Relaxed structures: I4/mmm In(110) on Pnma PbBr2(100)

4 cells of In(110) on 1 of PbBr2(100), with [1-10] along [010]; the film is strained by +1.4% and +1.2% in the plane and −2.2% along its normal. The learned potential PET-MAD placed the film on the substrate, for up to three pairs of terminations. DFT then relaxed up to 6 Å on each side of the interface, with the rest of the substrate held and the rest of the film rigid, and the same atoms of each slab alone.

The interface (20 Br, 20 In and 10 Pb atoms), relaxed in r2SCAN+rVV10:
50
Lattice="4.7317 0 0 0 9.5743 0 0 0 44.8" pbc="T T F"
Br 3.577 6.446 6.834
Br 1.194 9.353 7.748
Pb 1.25 6.343 8.603
Pb 3.546 1.094 9.169
Br 3.551 4.074 9.562
Br 3.545 8.073 10.677
Br 1.185 1.616 11.13
Br 1.183 5.545 12.014
Pb 1.183 8.703 12.757
Pb 3.549 3.916 13.012
Br 3.549 0.75 13.748
Br 3.549 6.341 14.744
Br 1.183 3.233 15.029
Br 1.183 8.825 16.026
Pb 1.183 5.658 16.762
Pb 3.549 0.871 17.017
Br 3.549 4.037 17.753
Br 3.549 8.021 18.75
Br 1.183 1.554 19.035
Br 1.183 5.537 20.032
Pb 1.183 8.703 20.767
Pb 3.549 3.916 21.023
Br 3.538 0.699 21.841
Br 3.545 6.452 22.643
Br 1.185 3.252 22.983
Br 1.127 8.816 24.34
Pb 1.202 5.728 24.558
Pb 3.467 0.82 25.404
Br 3.566 4.275 25.688
Br 1.111 1.919 27.034
In 3.474 8.473 27.964
In 1.017 6.607 28.137
In 2.764 4.202 28.538
In 4.03 1.614 29.417
In 0.34 4.702 30.648
In 0.611 8.747 30.621
In 2.927 6.781 30.686
In 1.74 2.147 31.246
In 1.906 0.018 33.3
In 4.271 2.412 33.3
In 1.906 4.805 33.3
In 4.271 7.199 33.3
In 4.271 0.012 35.584
In 1.906 2.406 35.584
In 4.271 4.799 35.584
In 1.906 7.193 35.584
In 1.906 0.017 37.889
In 4.272 2.41 37.889
In 1.906 4.804 37.889
In 4.272 7.198 37.889

The slab of Pnma PbBr2(100) alone (20 Br and 10 Pb atoms), relaxed in r2SCAN+rVV10:
30
Lattice="4.7317 0 0 0 9.5743 0 0 0 33.6" pbc="T T F"
Br 3.577 6.446 6.728
Br 1.194 9.353 7.642
Pb 1.25 6.343 8.497
Pb 3.546 1.094 9.063
Br 3.551 4.074 9.456
Br 3.545 8.073 10.571
Br 1.185 1.616 11.024
Br 1.183 5.545 11.908
Pb 1.183 8.703 12.651
Pb 3.549 3.916 12.906
Br 3.549 0.75 13.642
Br 3.549 6.341 14.639
Br 1.183 3.233 14.924
Br 1.183 8.825 15.921
Pb 1.183 5.658 16.656
Pb 3.549 0.871 16.911
Br 3.549 4.037 17.647
Br 3.549 8.021 18.644
Br 1.183 1.554 18.929
Br 1.183 5.537 19.926
Pb 1.183 8.703 20.661
Pb 3.549 3.916 20.917
Br 3.555 0.758 21.667
Br 3.543 6.416 22.515
Br 1.21 3.267 23.002
Br 1.208 8.874 24.134
Pb 1.179 5.869 24.484
Pb 3.198 1.586 25.048
Br 3.498 4.599 25.908
Br 1.005 1.728 26.826

The strained slab of I4/mmm In(110) alone (20 In atoms), relaxed in r2SCAN+rVV10:
20
Lattice="4.7317 0 0 0 9.5743 0 0 0 22.4" pbc="T T F"
In 4.007 2.261 6.628
In 1.641 4.654 6.628
In 4.007 7.048 6.628
In 1.641 9.442 6.628
In 1.642 2.258 8.967
In 4.007 4.652 8.967
In 1.642 7.045 8.967
In 4.007 9.439 8.967
In 4.009 2.259 11.2
In 1.643 4.652 11.2
In 4.009 7.046 11.2
In 1.643 9.439 11.2
In 1.643 2.252 13.483
In 4.009 4.646 13.483
In 1.643 7.04 13.483
In 4.009 9.433 13.483
In 4.009 2.257 15.788
In 1.643 4.651 15.788
In 4.009 7.044 15.788
In 1.643 9.438 15.788

The interface (20 Br, 20 In and 10 Pb atoms), relaxed in r2SCAN+rVV10:
50
Lattice="4.7317 0 0 0 9.5743 0 0 0 48" pbc="T T F"
Br 1.184 4.79 7.324
Pb 3.547 3.89 8.82
Br 3.549 6.201 10.383
Br 1.186 3.035 10.851
Br 1.182 8.888 11.597
Pb 1.183 5.577 12.433
Pb 3.545 0.784 12.794
Br 3.548 4.048 13.515
Br 3.549 8.021 14.504
Br 1.183 1.554 14.789
Br 1.183 5.537 15.786
Pb 1.183 8.703 16.522
Pb 3.549 3.916 16.777
Br 3.549 0.75 17.513
Br 3.549 6.341 18.51
Br 1.183 3.233 18.795
Br 1.183 8.825 19.792
Pb 1.183 5.658 20.527
Pb 3.549 0.871 20.782
Br 3.549 4.037 21.518
Br 3.549 8.021 22.515
Br 1.183 1.554 22.8
Br 1.181 5.543 23.783
Pb 1.168 8.766 24.483
Pb 3.549 3.882 24.809
Br 3.543 0.682 25.688
Br 3.549 6.588 26.411
Br 1.177 3.296 26.748
Pb 1.173 5.805 28.282
Br 3.557 4.369 29.517
In 3.4 9.428 30.699
In 0.881 1.953 30.844
In 1.098 7.506 31.099
In 1.942 4.698 31.977
In 2.97 1.791 33.248
In 3.224 7.248 33.367
In 0.705 9.439 33.471
In 4.404 4.259 33.834
In 4.446 1.444 35.966
In 2.08 3.837 35.966
In 4.446 6.231 35.966
In 2.08 8.625 35.966
In 2.08 1.438 38.25
In 4.446 3.831 38.25
In 2.08 6.225 38.25
In 4.446 8.618 38.25
In 4.446 1.442 40.555
In 2.08 3.836 40.555
In 4.446 6.23 40.555
In 2.08 8.623 40.555

The slab of Pnma PbBr2(100) alone (20 Br and 10 Pb atoms), relaxed in r2SCAN+rVV10:
30
Lattice="4.7317 0 0 0 9.5743 0 0 0 35.84" pbc="T T F"
Br 1.184 4.79 6.592
Pb 3.547 3.89 8.088
Br 3.549 6.201 9.65
Br 1.186 3.035 10.118
Br 1.182 8.888 10.864
Pb 1.183 5.577 11.701
Pb 3.545 0.784 12.062
Br 3.548 4.048 12.782
Br 3.549 8.021 13.772
Br 1.183 1.554 14.057
Br 1.183 5.537 15.054
Pb 1.183 8.703 15.789
Pb 3.549 3.916 16.045
Br 3.549 0.75 16.78
Br 3.549 6.341 17.777
Br 1.183 3.233 18.062
Br 1.183 8.825 19.059
Pb 1.183 5.658 19.795
Pb 3.549 0.871 20.05
Br 3.549 4.037 20.785
Br 3.549 8.021 21.782
Br 1.183 1.554 22.067
Br 1.181 5.524 23.045
Pb 1.167 8.794 23.775
Pb 3.543 4.002 24.148
Br 3.547 0.688 24.972
Br 3.548 6.55 25.702
Br 1.186 3.376 26.195
Pb 1.19 5.697 27.744
Br 3.546 4.814 29.248
